Relaxed structures: Ti8C4N

In Ti8C4N, one Ti atom in 16 (4-fold site) was replaced by Mn, Mo or W. All runs used one cell of 26 atoms, in which the atoms and the lattice relaxed.

Ti8C4N (R-3m), relaxed in PBEsol:
{"group": "R-3m", "cell": {"a": 6.057, "c": 14.577}, "sites": [["C", "3a", 0, 0, 0], ["C", "9e", 0, 0.5, 0], ["N", "3b", 0, 0, 0.5], ["Ti", "6c", 0, 0, 0.2545], ["Ti", "18h", 0.0099, 0.505, 0.2537]]}

Ti8C4N (R-3m), relaxed in r2SCAN:
{"group": "R-3m", "cell": {"a": 6.104, "c": 14.687}, "sites": [["C", "3a", 0, 0, 0], ["C", "9e", 0, 0.5, 0], ["N", "3b", 0, 0, 0.5], ["Ti", "6c", 0, 0, 0.2551], ["Ti", "18h", 0.01, 0.505, 0.2539]]}

Mn substituting for Ti (4-fold site) in Ti8C4N (R-3m), 1 in 16, spin-polarized, relaxed in PBEsol:
26
Lattice="-6.0081 -0.0242 0.0468 -3.025 -5.2394 0 -3.0862 -1.7111 9.6466" pbc="T T T"
Ti -4.508 -0.89 1.133
Ti -6.029 -3.505 1.177
Ti -3.041 -3.434 1.154
Ti -1.571 -0.888 1.154
N -3.035 -1.74 2.409
Ti -9.052 -5.252 3.708
Ti -6.058 -5.293 3.684
Ti -7.578 -2.611 3.723
Ti -4.495 -2.586 3.684
C -9.033 -3.512 4.882
C -6.032 -3.504 4.856
C -7.524 -0.9 4.882
C -4.525 -0.88 4.866
Ti -4.484 -4.397 5.974
Ti -3.026 -1.746 6.014
Ti -7.569 -4.423 6.052
Ti -6.004 -1.712 6.052
N -9.061 -5.247 7.29
Ti -10.594 -6.042 8.503
Ti -9.14 -3.523 8.503
Ti -6.117 -3.454 8.477
Mn -7.702 -6.032 8.639
C -9.127 -6.943 9.637
C -6.173 -6.915 9.578
C -7.626 -4.343 9.637
C -4.618 -4.32 9.639

Mn substituting for Ti (4-fold site) in Ti8C4N (R-3m), 1 in 16, spin-polarized, relaxed in r2SCAN (doubtful):
26
Lattice="-6.0711 -0.0222 0.0408 -3.0548 -5.291 0 -3.1074 -1.7333 9.7526" pbc="T T T"
Ti -6.079 -3.545 1.163
Ti -3.063 -3.462 1.168
Ti -4.541 -0.906 1.166
Ti -1.588 -0.907 1.168
N -3.064 -1.758 2.439
Ti -6.122 -5.345 3.724
Ti -4.542 -2.608 3.724
Ti -9.147 -5.301 3.765
Ti -7.66 -2.632 3.764
C -9.131 -3.542 4.928
C -6.096 -3.535 4.894
C -7.607 -0.903 4.928
C -4.575 -0.886 4.914
Ti -4.541 -4.433 6.036
Ti -7.656 -4.461 6.103
Ti -3.059 -1.761 6.055
Ti -6.074 -1.721 6.103
N -9.148 -5.301 7.353
Ti -10.692 -6.109 8.606
Ti -9.22 -3.559 8.606
Ti -6.167 -3.494 8.601
Mn -7.729 -6.12 8.653
C -9.215 -7.026 9.749
C -6.196 -7.005 9.712
C -7.687 -4.38 9.749
C -4.648 -4.371 9.747

Mo substituting for Ti (4-fold site) in Ti8C4N (R-3m), 1 in 16, relaxed in PBEsol:
26
Lattice="-6.0448 -0.0029 -0.0063 -3.0249 -5.2393 0 -3.0131 -1.7532 9.6967" pbc="T T T"
C -7.549 -2.627 -0.004
C -4.529 -2.621 -0.004
C -6.037 -0.007 0.003
C -3.019 -0.006 -0.004
Ti -4.492 -0.9 1.137
Ti -6.041 -3.498 1.157
Ti -3.02 -3.44 1.164
Ti -1.556 -0.904 1.164
N -3.018 -1.751 2.423
Ti -6.047 -5.293 3.687
Ti -9.07 -5.242 3.681
Ti -7.598 -2.599 3.689
Ti -4.489 -2.595 3.687
C -7.561 -6.113 4.839
C -4.537 -6.114 4.853
C -6.044 -3.496 4.851
C -3.024 -3.492 4.853
Ti -7.596 -4.397 6.008
Ti -4.488 -4.395 6.001
Ti -6.04 -1.702 6.008
Ti -3.039 -1.738 6.023
N -9.091 -5.23 7.253
Ti -10.522 -6.1 8.522
Ti -9.053 -3.555 8.522
Ti -6.022 -3.509 8.515
Mo -7.569 -6.108 8.552

Mo substituting for Ti (4-fold site) in Ti8C4N (R-3m), 1 in 16, relaxed in r2SCAN:
26
Lattice="-6.0914 -0.0012 -0.0123 -3.0467 -5.2771 0 -3.0263 -1.7708 9.7682" pbc="T T T"
C -7.602 -2.647 -0.009
C -6.08 -0.008 0
Ti -4.524 -0.906 1.139
Ti -6.082 -3.524 1.151
Ti -3.041 -3.465 1.169
Ti -1.566 -0.911 1.169
N -3.037 -1.765 2.439
Ti -9.135 -5.28 3.711
Ti -6.089 -5.333 3.715
Ti -7.654 -2.617 3.713
Ti -4.52 -2.615 3.715
C -7.616 -6.157 4.872
C -4.569 -6.158 4.89
C -6.088 -3.521 4.882
C -3.045 -3.518 4.89
Ti -7.652 -4.428 6.047
Ti -4.52 -4.426 6.044
Ti -6.085 -1.713 6.047
Ti -3.063 -1.75 6.061
N -9.161 -5.265 7.302
Ti -10.587 -6.15 8.584
Mo -7.605 -6.164 8.61
Ti -9.107 -3.587 8.584
Ti -6.056 -3.54 8.584
C -7.587 -4.412 9.76
C -6.066 -1.778 9.76

W substituting for Ti (4-fold site) in Ti8C4N (R-3m), 1 in 16, relaxed in PBEsol:
26
Lattice="-6.0432 -0.0055 0.0026 -3.0264 -5.2419 0 -3.0274 -1.7468 9.6984" pbc="T T T"
C -9.07 -5.247 0.009
C -7.553 -2.628 0.006
Ti -4.493 -0.901 1.136
Ti -6.049 -3.497 1.165
Ti -3.021 -3.44 1.169
Ti -1.558 -0.906 1.169
N -3.023 -1.749 2.427
Ti -6.052 -5.295 3.691
Ti -9.073 -5.245 3.69
Ti -7.602 -2.6 3.701
Ti -4.494 -2.595 3.691
C -7.565 -6.116 4.843
C -4.541 -6.116 4.854
C -6.047 -3.498 4.859
C -3.027 -3.493 4.854
Ti -7.596 -4.4 6.016
Ti -4.487 -4.399 6.001
Ti -6.04 -1.706 6.016
Ti -3.042 -1.738 6.026
N -9.09 -5.236 7.268
Ti -10.548 -6.093 8.529
Ti -9.077 -3.544 8.529
Ti -6.04 -3.502 8.517
W -7.59 -6.102 8.556
C -9.073 -6.99 9.696
C -7.562 -4.373 9.696

W substituting for Ti (4-fold site) in Ti8C4N (R-3m), 1 in 16, relaxed in r2SCAN:
26
Lattice="-6.0899 -0.0057 0.0014 -3.0499 -5.2825 0 -3.0489 -1.7614 9.7629" pbc="T T T"
C -3.051 -5.282 0.007
C -7.609 -2.65 0.006
Ti -4.527 -0.908 1.137
Ti -6.094 -3.525 1.165
Ti -3.044 -3.466 1.174
Ti -1.57 -0.914 1.174
N -3.045 -1.763 2.442
Ti -9.143 -5.286 3.718
Ti -6.099 -5.337 3.717
Ti -7.661 -2.62 3.727
Ti -4.528 -2.615 3.717
C -7.624 -6.163 4.874
C -4.577 -6.162 4.888
C -6.094 -3.525 4.89
C -3.051 -3.52 4.888
Ti -4.521 -4.433 6.039
Ti -7.654 -4.435 6.055
Ti -3.068 -1.75 6.063
Ti -6.086 -1.719 6.055
N -9.163 -5.275 7.317
W -7.642 -6.153 8.617
Ti -10.626 -6.141 8.587
Ti -9.144 -3.574 8.587
Ti -6.084 -3.531 8.579
C -9.139 -7.045 9.757
C -7.618 -4.411 9.757
